Relaxed point defects in RbCuPdSe5 (P21/m)

Each is one defect in a periodic cell, named by the atoms that it adds and removes. Nearby atoms may have rearranged, and its site needn't be the most stable one. Unless it was free, the lattice is the bulk crystal's, which may come from another functional.

One Rb vacancy (Cu6Pd6Rb5Se30, charge -1), relaxed in r2SCAN+rVV10:
47
Lattice="6.2611 7.274 0.0358 4.2549 0 8.8177 8.2674 -7.274 -8.7461" pbc="T T T"
Cu 11.904 -1.783 -7.777
Se 12.967 0.08 -6.808
Se 8.779 -1.74 -5.31
Rb 11.891 -1.857 -3.913
Rb 5.678 -1.843 -3.93
Se 11.964 -5.453 -3.397
Se 12.114 1.827 -3.398
Se 7.87 3.712 -1.864
Se 7.884 -3.589 -1.838
Se 14.15 -3.571 -1.815
Se 7.887 -0.072 -1.836
Se 14.134 -0.055 -1.836
Se 3.221 -1.815 -1.401
Se 9.488 -1.821 -1.324
Se 15.745 -1.8 -1.301
Se 5.067 1.806 -1.19
Se 11.355 1.831 -1.166
Se 11.361 -5.453 -1.129
Cu 8.896 1.833 -0.899
Cu 15.176 1.805 -0.849
Pd 6.246 -0.005 0.023
Pd 12.522 0.01 0.05
Pd 6.251 3.612 0.012
Pd 6.271 7.262 0.029
Pd 12.533 -3.628 0.067
Pd 12.522 3.635 0.07
Cu 9.909 -1.837 1.001
Cu 9.869 5.43 0.973
Se 7.433 -1.82 1.243
Se 7.421 5.417 1.229
Se 13.705 -1.794 1.258
Se 2.98 1.804 1.437
Se 9.285 1.811 1.431
Se 15.601 1.808 1.491
Se 4.607 0.062 1.876
Se 4.622 3.55 1.881
Se 10.89 3.558 1.94
Se 10.947 -3.717 1.963
Se 10.915 0.075 1.953
Se 6.804 -1.844 3.516
Se 6.772 5.369 3.481
Rb 6.848 1.786 3.973
Rb 13.175 1.828 4.04
Rb 9.866 5.535 4.865
Se 9.966 1.833 5.358
Se 5.858 -0.064 6.91
Cu 6.865 1.811 7.929

One Cu vacancy (Cu5Pd6Rb6Se30, charge +1), relaxed in r2SCAN+rVV10:
47
Lattice="6.2611 7.274 0.0358 4.2549 0 8.8177 8.2674 -7.274 -8.7461" pbc="T T T"
Cu 11.91 -1.878 -7.832
Se 12.884 0.082 -6.911
Se 8.752 -1.864 -5.295
Rb 8.917 -5.48 -4.708
Rb 5.621 -1.803 -3.954
Rb 11.89 -1.759 -3.898
Se 12.107 -5.391 -3.353
Se 12.016 1.852 -3.342
Se 14.106 -3.529 -1.859
Se 7.866 -0.081 -1.859
Se 7.778 -3.594 -1.836
Se 7.89 3.705 -1.829
Se 14.141 0.039 -1.702
Se 9.436 -1.905 -1.394
Se 3.247 -1.804 -1.392
Se 15.712 -1.702 -1.341
Se 5.079 1.837 -1.183
Se 11.326 -5.464 -1.13
Se 11.325 1.801 -1.105
Cu 8.871 1.792 -0.852
Pd 6.28 0.032 0.03
Pd 6.261 3.643 0.032
Pd 12.56 -3.683 0.07
Pd 12.493 -0.045 0.08
Pd 12.488 3.641 0.086
Cu 9.914 -1.822 0.916
Cu 9.897 5.389 0.981
Se 7.444 -1.812 1.215
Se 7.437 5.448 1.245
Se 13.709 -1.839 1.282
Se 15.594 1.812 1.301
Se 3.037 1.783 1.435
Se 9.278 1.791 1.481
Se 10.897 -3.752 1.896
Se 4.653 0.037 1.879
Se 4.667 3.552 1.927
Se 10.907 0.036 1.971
Se 10.918 3.532 1.998
Se 6.771 -1.852 3.463
Se 6.774 5.41 3.501
Rb 6.92 1.789 3.994
Rb 13.224 1.79 3.969
Rb 9.902 5.49 4.907
Se 10.044 1.857 5.392
Se 5.898 -0.035 6.953
Cu 6.855 1.908 7.931
Pd 4.277 0.012 8.802

One Cu vacancy (Cu5Pd6Rb6Se30, charge -1), relaxed in r2SCAN+rVV10:
47
Lattice="6.2611 7.274 0.0358 4.2549 0 8.8177 8.2674 -7.274 -8.7461" pbc="T T T"
Cu 11.868 -1.825 -7.815
Se 12.866 0.093 -6.887
Se 8.821 -1.863 -5.271
Rb 8.859 -5.471 -4.721
Rb 5.695 -1.815 -3.909
Rb 11.938 -1.812 -3.863
Se 12.016 -5.483 -3.383
Se 11.956 1.832 -3.4
Se 7.882 -3.608 -1.802
Se 14.148 -3.587 -1.804
Se 7.9 -0.043 -1.836
Se 14.14 -0.034 -1.766
Se 7.916 3.711 -1.829
Se 9.437 -1.868 -1.371
Se 3.25 -1.804 -1.373
Se 15.701 -1.764 -1.336
Se 5.1 1.833 -1.186
Se 11.309 -5.466 -1.128
Se 11.378 1.817 -1.124
Cu 8.93 1.825 -0.879
Pd 6.268 0.009 0.024
Pd 6.277 3.639 0.031
Pd 12.524 -3.67 0.064
Pd 12.525 -0.006 0.089
Pd 12.532 3.629 0.089
Cu 3.62 -1.826 0.966
Cu 9.882 -1.832 0.953
Se 7.431 -1.82 1.234
Se 7.433 5.46 1.247
Se 13.688 -1.838 1.269
Se 15.566 1.802 1.297
Se 3.035 1.81 1.417
Se 9.287 1.808 1.457
Se 10.852 -3.749 1.895
Se 10.88 0.043 1.946
Se 4.65 0.065 1.903
Se 4.638 3.578 1.886
Se 10.892 3.56 1.954
Se 6.827 -1.822 3.513
Se 6.811 5.456 3.519
Rb 13.164 1.786 3.939
Rb 6.863 1.827 3.987
Rb 9.924 5.468 4.908
Se 9.975 1.857 5.359
Se 5.887 -0.058 6.938
Cu 6.902 1.825 7.913
Pd 4.269 0.02 8.813

One Pd vacancy (Cu6Pd5Rb6Se30, charge -2), loosely relaxed in r2SCAN+rVV10:
47
Lattice="6.2611 7.274 0.0358 4.2549 0 8.8177 8.2674 -7.274 -8.7461" pbc="T T T"
Cu 11.824 -1.77 -7.691
Se 12.571 0.09 -6.524
Se 8.771 -1.885 -5.227
Rb 8.869 -5.506 -4.852
Rb 5.633 -1.795 -3.927
Rb 11.893 -1.94 -3.815
Se 12.058 -5.496 -3.443
Se 11.978 1.718 -3.382
Se 7.905 -0.063 -1.865
Se 7.878 -3.596 -1.832
Se 14.143 -0.079 -1.771
Se 7.975 3.738 -1.784
Se 14.163 -3.586 -1.749
Se 9.485 -1.834 -1.368
Se 3.378 -1.863 -1.321
Se 11.438 -5.55 -1.153
Se 15.75 -1.802 -1.215
Se 5.153 1.864 -1.207
Se 11.357 1.813 -1.113
Cu 9.071 -5.467 -1.034
Cu 8.916 1.803 -0.861
Pd 6.274 0.013 0
Pd 6.314 3.654 0.046
Pd 12.47 -3.66 0.055
Pd 12.509 -0.018 0.1
Pd 12.521 3.635 0.068
Cu 9.868 -1.811 0.963
Cu 9.711 5.466 1.131
Se 7.426 -1.818 1.214
Se 13.632 -1.868 1.308
Se 3.036 1.797 1.316
Se 7.345 5.546 1.254
Se 15.406 1.858 1.42
Se 9.3 1.831 1.469
Se 10.81 -3.744 1.886
Se 4.642 0.073 1.872
Se 4.623 3.58 1.853
Se 10.904 3.593 1.934
Se 10.878 0.056 1.965
Se 6.806 -1.722 3.483
Se 6.724 5.497 3.544
Rb 6.891 1.936 3.918
Rb 13.152 1.791 4.027
Rb 9.913 5.503 4.953
Se 10.014 1.883 5.329
Se 6.214 -0.096 6.624
Cu 6.963 1.764 7.792

One Pd vacancy (Cu6Pd5Rb6Se30, charge -4), loosely relaxed in r2SCAN+rVV10:
47
Lattice="6.2611 7.274 0.0358 4.2549 0 8.8177 8.2674 -7.274 -8.7461" pbc="T T T"
Cu 11.817 -1.729 -7.707
Se 12.491 0.127 -6.498
Se 8.837 -1.858 -5.188
Rb 8.784 -5.457 -4.876
Rb 5.675 -1.799 -3.945
Rb 11.97 -2.046 -3.83
Se 11.929 -5.605 -3.567
Se 11.928 1.718 -3.405
Se 7.922 -0.019 -1.888
Se 7.865 -3.607 -1.849
Se 14.139 -0.111 -1.771
Se 14.207 -3.622 -1.713
Se 8.042 3.739 -1.733
Se 9.498 -1.814 -1.42
Se 3.459 -1.861 -1.297
Se 11.415 -5.629 -1.235
Se 15.873 -1.679 -1.242
Se 5.141 1.924 -1.211
Cu 9.048 -5.475 -1.055
Se 11.368 1.786 -1.1
Cu 8.947 1.802 -0.807
Pd 12.43 -3.713 -0.009
Pd 6.26 -3.638 0.032
Pd 6.306 0.082 0
Pd 12.48 -0.084 0.102
Pd 6.354 3.707 0.108
Cu 9.833 -1.807 0.912
Se 7.415 -1.79 1.201
Cu 9.735 5.476 1.161
Se 13.643 -1.929 1.309
Se 2.912 1.68 1.341
Se 7.367 5.625 1.335
Se 15.326 1.856 1.401
Se 9.286 1.808 1.522
Se 10.744 -3.744 1.833
Se 4.577 3.618 1.813
Se 4.645 0.112 1.873
Se 10.918 3.607 1.949
Se 10.863 0.013 1.987
Se 6.856 -1.723 3.507
Se 6.854 5.597 3.668
Rb 6.814 2.038 3.931
Rb 13.109 1.792 4.044
Rb 10 5.451 4.979
Se 9.948 1.85 5.285
Se 6.294 -0.133 6.6
Cu 6.969 1.726 7.806

One Pd vacancy (Cu6Pd5Rb6Se30, charge -1, atomic moments summing to 0.7 μB), relaxed in r2SCAN+rVV10:
47
Lattice="6.2611 7.274 0.0358 4.2549 0 8.8177 8.2674 -7.274 -8.7461" pbc="T T T"
Cu 11.822 -1.801 -7.732
Se 12.764 0.061 -6.72
Se 8.777 -1.863 -5.247
Rb 8.857 -5.496 -4.844
Rb 11.911 -1.858 -3.876
Rb 5.642 -1.805 -3.913
Se 11.985 -5.438 -3.425
Se 11.981 1.791 -3.388
Se 7.907 -0.057 -1.859
Se 7.886 -3.58 -1.833
Se 14.15 -3.576 -1.769
Se 14.133 -0.069 -1.775
Se 7.944 3.741 -1.805
Se 9.492 -1.823 -1.359
Se 3.29 -1.794 -1.35
Se 15.735 -1.806 -1.257
Se 5.138 1.851 -1.194
Se 11.412 -5.523 -1.144
Se 11.353 1.818 -1.123
Cu 9.03 -5.456 -0.986
Cu 8.909 1.823 -0.871
Pd 6.281 0.006 0.008
Pd 6.301 3.651 0.043
Pd 12.482 -3.653 0.057
Pd 12.502 -0.01 0.093
Pd 12.523 3.633 0.068
Cu 9.874 -1.829 0.973
Cu 9.757 5.447 1.085
Se 7.43 -1.824 1.223
Se 7.374 5.518 1.245
Se 13.645 -1.854 1.296
Se 3.048 1.802 1.358
Se 15.494 1.789 1.449
Se 9.292 1.819 1.461
Se 10.841 -3.747 1.905
Se 4.65 0.064 1.876
Se 4.633 3.573 1.869
Se 10.901 3.573 1.934
Se 10.876 0.052 1.961
Se 6.804 -1.794 3.489
Se 6.799 5.434 3.526
Rb 13.142 1.802 4.015
Rb 6.873 1.854 3.977
Rb 9.927 5.492 4.945
Se 10.007 1.859 5.349
Se 6.021 -0.064 6.822
Cu 6.959 1.799 7.834

One Se vacancy (Cu6Pd6Rb6Se29, charge +2), loosely relaxed in r2SCAN+rVV10:
47
Lattice="6.2611 7.274 0.0358 4.2549 0 8.8177 8.2674 -7.274 -8.7461" pbc="T T T"
Cu 12.015 -1.722 -7.909
Se 12.939 0.132 -6.746
Se 8.815 -1.743 -5.455
Rb 8.933 -5.306 -4.799
Rb 5.747 -1.931 -3.859
Rb 11.67 -1.827 -3.642
Se 12.009 -5.521 -3.373
Se 12.149 1.848 -3.42
Se 14.17 -0.018 -2.001
Se 14.188 -3.548 -1.897
Se 7.831 3.594 -1.785
Se 7.826 -0.261 -1.67
Se 3.169 -1.877 -1.381
Se 15.803 -1.788 -1.41
Se 8.65 -2.594 -1.18
Se 11.564 2.031 -1.16
Se 11.312 -5.454 -1.138
Se 5.032 1.803 -1.139
Cu 8.996 1.696 -0.9
Cu 15.101 1.587 -0.616
Pd 12.61 -3.66 -0.005
Pd 12.652 0.1 -0.038
Pd 6.562 -3.454 0.082
Pd 18.695 -0.056 0.089
Pd 6.158 0.018 0.137
Pd 6.184 3.63 0.06
Cu 9.876 -1.715 0.706
Cu 3.614 -1.808 0.941
Se 13.795 -1.786 1.13
Se 7.391 5.444 1.236
Se 2.96 1.861 1.397
Se 9.465 1.864 1.408
Se 7.452 -1.599 1.469
Se 15.57 1.973 1.599
Se 10.98 -3.56 1.805
Se 11.04 0.043 1.825
Se 11.081 3.61 1.836
Se 4.564 3.6 1.922
Se 4.525 0.102 1.962
Se 6.62 5.58 3.46
Se 6.801 -1.725 3.708
Rb 6.924 1.85 3.939
Rb 13.167 1.877 4.116
Rb 9.856 5.347 4.829
Se 10.039 1.703 5.454
Se 5.798 -0.137 6.939
Cu 6.831 1.803 7.877

One Se vacancy (Cu6Pd6Rb6Se29, charge -2), loosely relaxed in r2SCAN+rVV10:
47
Lattice="6.2611 7.274 0.0358 4.2549 0 8.8177 8.2674 -7.274 -8.7461" pbc="T T T"
Cu 11.913 -1.793 -7.818
Se 12.971 0.025 -6.731
Se 8.88 -1.806 -5.291
Rb 8.851 -5.322 -4.696
Rb 5.838 -1.788 -3.738
Se 11.947 1.902 -3.521
Rb 11.666 -1.713 -3.418
Se 11.952 -5.427 -3.341
Se 14.147 -3.551 -1.801
Se 8.01 -0.073 -1.779
Se 14.241 -0.003 -1.832
Se 7.877 3.749 -1.824
Se 3.223 -1.774 -1.368
Se 8.444 -3.292 -1.346
Se 15.809 -1.837 -1.334
Se 5.104 1.873 -1.223
Se 11.44 1.927 -1.224
Se 11.373 -5.503 -1.054
Cu 8.969 1.87 -1.007
Cu 15.146 1.789 -0.732
Pd 6.357 -3.589 0.029
Pd 6.256 0.036 -0.023
Pd 12.537 0.044 -0.035
Pd 6.246 3.663 0.049
Pd 12.522 -3.627 0.076
Pd 6.307 7.247 0.112
Cu 9.778 -2.093 0.459
Cu 9.888 5.424 0.992
Se 13.696 -1.778 1.238
Se 7.448 -1.742 1.205
Se 9.301 1.804 1.322
Se 7.448 5.413 1.326
Se 3 1.818 1.416
Se 10.725 -0.134 1.599
Se 15.6 1.751 1.583
Se 10.863 -3.673 1.903
Se 4.64 0.066 1.86
Se 10.946 3.525 1.883
Se 4.597 3.574 1.922
Se 6.906 -1.781 3.545
Se 6.787 5.407 3.599
Rb 6.798 1.778 3.946
Rb 12.975 1.707 4.052
Rb 9.976 5.556 4.844
Se 9.838 2.042 5.298
Se 5.885 -0.017 6.996
Cu 6.95 1.869 7.886

One Se vacancy (Cu6Pd6Rb6Se29, charge -4), loosely relaxed in r2SCAN+rVV10:
47
Lattice="6.2611 7.274 0.0358 4.2549 0 8.8177 8.2674 -7.274 -8.7461" pbc="T T T"
Pd 14.53 0.003 -8.612
Cu 11.835 -1.756 -7.795
Se 12.834 0.105 -6.819
Se 8.925 -1.865 -5.216
Rb 8.805 -5.363 -4.786
Rb 5.854 -1.867 -3.726
Rb 11.859 -1.667 -3.587
Se 11.887 1.883 -3.608
Se 11.948 -5.489 -3.341
Se 7.947 0.011 -1.856
Se 14.243 0.113 -1.79
Se 14.148 -3.517 -1.739
Se 9.103 -2.944 -1.734
Se 7.93 3.747 -1.719
Se 3.264 -1.755 -1.271
Se 15.801 -1.772 -1.324
Se 11.481 2.066 -1.254
Se 5.118 1.891 -1.159
Se 11.336 -5.451 -1.046
Cu 8.906 -5.164 -0.967
Cu 9.08 1.839 -0.987
Pd 6.272 -0.024 -0.068
Pd 12.533 0.166 -0.004
Pd 12.452 -3.55 0.09
Pd 6.248 3.71 0.118
Cu 9.904 -1.97 0.316
Pd 13.055 3.031 0.614
Se 7.523 -1.883 1.001
Cu 9.884 5.383 1.104
Se 13.628 -1.72 1.267
Se 9.191 1.734 1.394
Se 7.441 5.474 1.412
Se 3.041 1.77 1.471
Se 15.189 2.005 1.469
Se 10.71 -0.123 1.626
Se 10.712 -3.63 1.89
Se 4.752 0.007 1.916
Se 4.551 3.612 1.941
Se 10.832 3.443 2.015
Se 7.004 -1.685 3.394
Se 6.896 5.432 3.721
Rb 6.786 1.85 3.988
Rb 12.932 1.694 4.083
Rb 10.097 5.518 4.88
Se 9.809 2.088 5.35
Se 5.903 0.003 7.029
Cu 6.956 1.893 7.942

One Se vacancy (Cu6Pd6Rb6Se29, charge +1, atomic moments summing to 0.8 μB), relaxed in r2SCAN+rVV10:
47
Lattice="6.2611 7.274 0.0358 4.2549 0 8.8177 8.2674 -7.274 -8.7461" pbc="T T T"
Cu 11.968 -1.74 -7.88
Se 12.921 0.112 -6.761
Se 8.833 -1.756 -5.399
Rb 8.939 -5.351 -4.798
Rb 5.75 -1.88 -3.863
Rb 11.717 -1.808 -3.642
Se 12.003 -5.478 -3.369
Se 12.119 1.885 -3.445
Se 14.17 0.002 -1.971
Se 14.181 -3.537 -1.863
Se 7.866 3.603 -1.795
Se 7.851 -0.281 -1.691
Se 3.188 -1.858 -1.375
Se 15.792 -1.769 -1.383
Se 8.665 -2.619 -1.187
Se 5.055 1.797 -1.173
Se 11.553 2.034 -1.176
Se 11.324 -5.427 -1.121
Cu 8.986 1.685 -0.939
Cu 15.126 1.639 -0.638
Pd 12.585 -3.623 0.021
Pd 12.63 0.115 -0.03
Pd 6.214 3.607 0.05
Pd 6.543 -3.458 0.076
Pd 6.188 0.024 0.121
Pd 18.717 -0.026 0.106
Cu 9.889 -1.809 0.746
Cu 3.621 -1.807 0.949
Se 13.755 -1.762 1.165
Se 7.395 5.437 1.236
Se 2.967 1.862 1.379
Se 9.428 1.856 1.378
Se 7.459 -1.616 1.459
Se 15.578 1.941 1.603
Se 10.983 0.039 1.799
Se 11.052 3.595 1.831
Se 10.987 -3.6 1.884
Se 4.54 0.113 1.947
Se 4.573 3.603 1.899
Se 6.673 5.525 3.479
Se 6.803 -1.749 3.698
Rb 6.889 1.849 3.94
Rb 13.137 1.836 4.091
Rb 9.863 5.366 4.848
Se 9.997 1.755 5.396
Se 5.808 -0.123 6.943
Cu 6.851 1.804 7.86

One Se vacancy (Cu6Pd6Rb6Se29, charge -1, atomic moments summing to 0.7 μB), relaxed in r2SCAN+rVV10:
47
Lattice="6.2611 7.274 0.0358 4.2549 0 8.8177 8.2674 -7.274 -8.7461" pbc="T T T"
Cu 11.915 -1.783 -7.798
Se 12.965 0.051 -6.742
Se 8.865 -1.794 -5.297
Rb 8.889 -5.317 -4.722
Rb 5.799 -1.863 -3.795
Se 11.992 1.872 -3.518
Rb 11.674 -1.749 -3.435
Se 11.999 -5.442 -3.344
Se 14.179 -3.523 -1.8
Se 7.915 -0.098 -1.754
Se 14.231 0.027 -1.84
Se 7.884 3.704 -1.819
Se 8.457 -3.165 -1.351
Se 3.225 -1.805 -1.367
Se 15.807 -1.777 -1.313
Se 5.082 1.844 -1.199
Se 11.465 1.937 -1.231
Se 11.384 -5.472 -1.07
Cu 8.992 1.8 -1.028
Cu 15.148 1.86 -0.747
Pd 6.372 -3.567 0.024
Pd 6.221 0.025 0.033
Pd 12.549 0.063 -0.029
Pd 12.546 -3.612 0.068
Pd 6.249 3.632 0.05
Pd 6.286 7.252 0.092
Cu 9.759 -2.031 0.485
Cu 9.884 5.424 0.996
Se 13.702 -1.759 1.241
Se 7.422 -1.743 1.279
Se 9.307 1.81 1.324
Se 7.433 5.414 1.3
Se 2.999 1.824 1.412
Se 10.744 -0.114 1.612
Se 15.617 1.798 1.569
Se 10.882 -3.643 1.887
Se 4.606 0.065 1.904
Se 10.954 3.516 1.863
Se 4.603 3.575 1.916
Se 6.842 -1.806 3.586
Se 6.747 5.425 3.562
Rb 6.842 1.788 3.945
Rb 13.034 1.734 3.995
Rb 9.926 5.473 4.86
Se 9.903 1.904 5.334
Se 5.866 -0.06 6.976
Cu 6.91 1.849 7.887

One Se vacancy (Cu6Pd6Rb6Se29, charge -3, atomic moments summing to 0.7 μB), loosely relaxed in r2SCAN+rVV10:
47
Lattice="6.2611 7.274 0.0358 4.2549 0 8.8177 8.2674 -7.274 -8.7461" pbc="T T T"
Pd 14.484 0.026 -8.638
Cu 11.835 -1.766 -7.756
Se 12.802 0.134 -6.828
Se 8.906 -1.853 -5.223
Rb 8.842 -5.379 -4.836
Rb 5.786 -1.896 -3.797
Rb 11.92 -1.685 -3.69
Se 11.967 1.863 -3.558
Se 11.975 -5.459 -3.355
Se 7.914 -0.134 -1.851
Se 14.228 0.159 -1.801
Se 14.183 -3.479 -1.729
Se 9.256 -2.713 -1.706
Se 7.905 3.707 -1.736
Se 3.251 -1.799 -1.281
Se 15.798 -1.691 -1.292
Se 11.451 2.041 -1.233
Se 11.32 -5.406 -1.079
Se 5.118 1.83 -1.15
Cu 8.853 -5.005 -1.022
Cu 9.019 1.746 -0.994
Pd 6.27 -0.083 -0.034
Pd 12.552 0.185 0.025
Pd 12.476 -3.552 0.089
Pd 6.248 3.655 0.115
Cu 9.938 -1.925 0.436
Pd 13.018 3.063 0.575
Se 7.525 -1.915 1.085
Cu 9.864 5.396 1.095
Se 13.633 -1.719 1.275
Se 9.194 1.731 1.396
Se 15.213 2.014 1.412
Se 7.407 5.483 1.357
Se 3.053 1.759 1.458
Se 10.757 -0.078 1.688
Se 10.739 -3.653 1.899
Se 4.74 0.004 1.931
Se 4.565 3.598 1.933
Se 10.781 3.461 2.051
Se 6.939 -1.748 3.43
Se 6.868 5.452 3.657
Rb 6.828 1.841 4.002
Rb 12.998 1.699 4.061
Rb 10.037 5.5 4.907
Se 9.87 2.023 5.375
Se 5.877 -0.032 7.027
Cu 6.929 1.877 7.932

One interstitial Rb atom (Cu6Pd6Rb7Se30, charge +1), relaxed in r2SCAN+rVV10:
49
Lattice="6.2611 7.274 0.0358 4.2549 0 8.8177 8.2674 -7.274 -8.7461" pbc="T T T"
Cu 11.967 -1.781 -7.727
Se 13.058 0.073 -6.728
Se 8.85 -1.398 -5.26
Rb 8.843 -4.531 -4.644
Rb 5.628 -1.939 -3.912
Rb 11.946 -1.593 -3.813
Se 12.055 1.862 -3.395
Se 12.091 -5.067 -3.267
Se 7.929 -0.132 -1.867
Se 7.955 3.583 -1.881
Se 14.192 -3.451 -1.792
Se 14.275 0.014 -1.795
Se 7.942 -3.555 -1.656
Se 3.135 -1.824 -1.451
Se 5.072 1.689 -1.354
Se 15.867 -1.738 -1.255
Se 9.548 -1.811 -1.235
Se 11.395 1.846 -1.136
Se 11.44 -5.362 -1.023
Cu 8.95 1.733 -0.904
Cu 9.002 -5.433 -0.75
Pd 6.218 3.513 -0.137
Pd 6.249 -0.032 -0.034
Pd 6.262 7.235 0.05
Pd 6.245 -3.606 0.087
Pd 12.599 0.068 0.059
Pd 12.61 -3.551 0.162
Cu 9.77 5.407 0.913
Cu 9.831 -1.728 1.101
Se 2.901 1.775 1.145
Se 7.343 5.274 1.16
Se 7.389 -1.79 1.304
Se 13.778 -1.695 1.314
Se 9.268 1.782 1.416
Se 15.707 1.809 1.601
Se 4.541 0.05 1.725
Se 4.579 3.439 1.766
Se 10.963 0.133 1.95
Se 10.815 3.573 1.903
Se 10.922 -3.6 1.952
Se 6.605 4.837 3.381
Se 6.673 -1.813 3.547
Rb 2.104 0.018 3.918
Rb 6.821 1.537 3.925
Rb 13.19 1.981 3.985
Rb 9.879 4.669 5.001
Se 10.02 1.442 5.227
Se 5.734 -0.138 6.855
Cu 6.89 1.786 7.609

One interstitial Cu atom (Cu7Pd6Rb6Se30, charge +1), loosely relaxed in r2SCAN+rVV10:
49
Lattice="6.2611 7.274 0.0358 4.2549 0 8.8177 8.2674 -7.274 -8.7461" pbc="T T T"
Cu 11.862 -1.828 -7.855
Se 12.913 0.079 -6.965
Se 8.83 -1.761 -5.333
Rb 8.591 -5.091 -4.765
Rb 5.644 -1.861 -3.989
Rb 11.974 -1.781 -3.954
Se 11.913 -5.45 -3.602
Se 11.88 1.79 -3.367
Se 14.087 -0.084 -1.854
Se 7.83 -3.575 -1.797
Se 14.191 -3.612 -1.828
Se 7.83 -0.094 -1.827
Se 7.947 3.641 -1.687
Se 3.288 -1.85 -1.394
Se 9.459 -1.835 -1.378
Se 15.719 -1.808 -1.369
Se 11.319 -5.523 -1.276
Se 5.104 1.811 -1.065
Se 11.331 1.791 -1.089
Cu 15.159 1.78 -0.932
Cu 8.92 1.715 -0.82
Pd 12.506 -3.702 -0.029
Pd 12.504 -0.05 0.043
Pd 6.246 -0.047 0.081
Pd 6.277 3.638 0.144
Pd 12.492 3.615 0.107
Cu 3.701 -1.817 0.911
Cu 9.859 -1.789 0.946
Se 7.432 -1.858 1.245
Se 13.663 -1.883 1.211
Se 7.488 5.539 1.209
Se 15.514 1.776 1.396
Se 2.993 1.777 1.504
Se 9.289 1.756 1.508
Se 10.841 -3.73 1.784
Se 4.569 3.588 1.914
Se 10.927 0.028 1.965
Se 10.858 3.536 1.962
Se 4.694 -0.005 2.063
Se 6.743 -1.709 3.493
Cu 2.659 0.286 3.644
Se 7.185 5.948 3.555
Rb 13.083 1.838 4.029
Rb 6.888 1.912 3.988
Rb 10.062 5.068 5.131
Se 9.936 1.702 5.48
Se 5.956 -0.087 6.901
Cu 6.895 1.79 7.959
Pd 4.275 -0.005 8.705

One interstitial Cu atom (Cu7Pd6Rb6Se30, charge -1), loosely relaxed in r2SCAN+rVV10:
49
Lattice="6.2611 7.274 0.0358 4.2549 0 8.8177 8.2674 -7.274 -8.7461" pbc="T T T"
Cu 11.906 -1.843 -7.85
Se 12.871 0.065 -6.909
Se 8.876 -1.728 -5.305
Rb 8.546 -5.064 -4.761
Rb 5.692 -1.874 -3.977
Rb 12.062 -1.908 -4.041
Se 11.827 -5.556 -3.641
Se 11.853 1.758 -3.368
Se 7.814 -0.035 -1.863
Se 14.2 -3.624 -1.785
Se 7.866 -3.547 -1.788
Se 14.089 -0.073 -1.842
Se 8.146 3.681 -1.828
Se 9.475 -1.778 -1.401
Se 15.727 -1.797 -1.351
Se 3.355 -1.728 -1.421
Se 11.322 -5.53 -1.263
Se 11.346 1.791 -1.073
Se 5.081 1.933 -1.073
Cu 15.174 1.796 -0.914
Cu 8.907 1.745 -0.795
Pd 12.511 -3.712 0.009
Pd 6.241 -3.616 0.054
Pd 12.524 -0.045 0.069
Pd 6.236 0.087 0.073
Pd 6.526 3.713 0.077
Cu 3.673 -1.814 0.916
Cu 9.825 -1.74 0.931
Se 13.705 -1.899 1.231
Se 7.395 -1.769 1.243
Se 7.518 5.551 1.244
Se 15.518 1.806 1.436
Se 9.288 1.785 1.515
Se 2.671 1.485 1.599
Se 10.811 -3.668 1.798
Se 4.795 3.632 1.778
Se 10.878 3.569 1.942
Se 10.924 0.04 1.986
Se 4.607 0.083 1.952
Se 6.847 -1.809 3.528
Se 7.162 5.786 3.643
Cu 2.46 0.182 3.682
Rb 6.795 1.873 3.949
Rb 13.055 1.831 4.042
Rb 10.091 4.99 5.113
Se 9.852 1.603 5.415
Se 5.9 -0.086 6.914
Cu 6.879 1.766 8.016
Pd 10.499 7.264 8.795

One interstitial Cu atom (Cu7Pd6Rb6Se30, charge -3), loosely relaxed in r2SCAN+rVV10:
49
Lattice="6.2611 7.274 0.0358 4.2549 0 8.8177 8.2674 -7.274 -8.7461" pbc="T T T"
Cu 12 -1.747 -7.751
Se 13.041 0.151 -6.824
Se 8.945 -1.552 -4.999
Rb 8.823 -5.018 -4.665
Rb 12.182 -1.871 -4.003
Rb 5.686 -1.901 -3.851
Se 11.942 1.809 -3.374
Se 7.928 -0.054 -1.885
Se 8.126 3.648 -1.925
Se 7.957 -3.567 -1.7
Se 14.219 0.004 -1.687
Se 13.954 -3.554 -1.532
Se 3.3 -1.741 -1.53
Se 9.565 -1.794 -1.319
Se 4.949 1.817 -1.271
Se 15.741 -1.79 -1.227
Se 11.39 1.809 -1.078
Se 11.537 -5.133 -1.039
Cu 9.134 -5.412 -0.833
Cu 8.919 1.778 -0.81
Pd 6.211 0.057 -0.057
Pd 6.409 3.597 -0.096
Pd 12.511 -7.151 -0.032
Pd 6.266 -3.598 0.083
Pd 12.592 0.064 0.197
Pd 12.459 -3.433 0.443
Cu 3.659 -1.843 0.782
Cu 9.868 -1.751 1.006
Se 7.428 5.438 1
Se 7.385 -1.723 1.247
Se 2.531 1.329 1.337
Se 13.806 -1.659 1.526
Se 9.277 1.794 1.497
Se 15.559 1.789 1.596
Se 4.706 3.548 1.655
Se 4.567 0.082 1.786
Se 10.845 3.605 1.934
Se 10.916 0.082 2.031
Se 10.724 -3.606 2.137
Cu 2.486 -0.103 3.367
Se 7.091 5.577 3.415
Se 6.774 -1.734 3.529
Rb 6.709 1.926 3.884
Rb 13.085 1.904 4.042
Se 3.652 1.134 4.928
Se 9.831 1.472 5.242
Rb 9.895 4.812 5.151
Se 5.512 -0.095 6.552
Cu 6.714 1.622 7.751
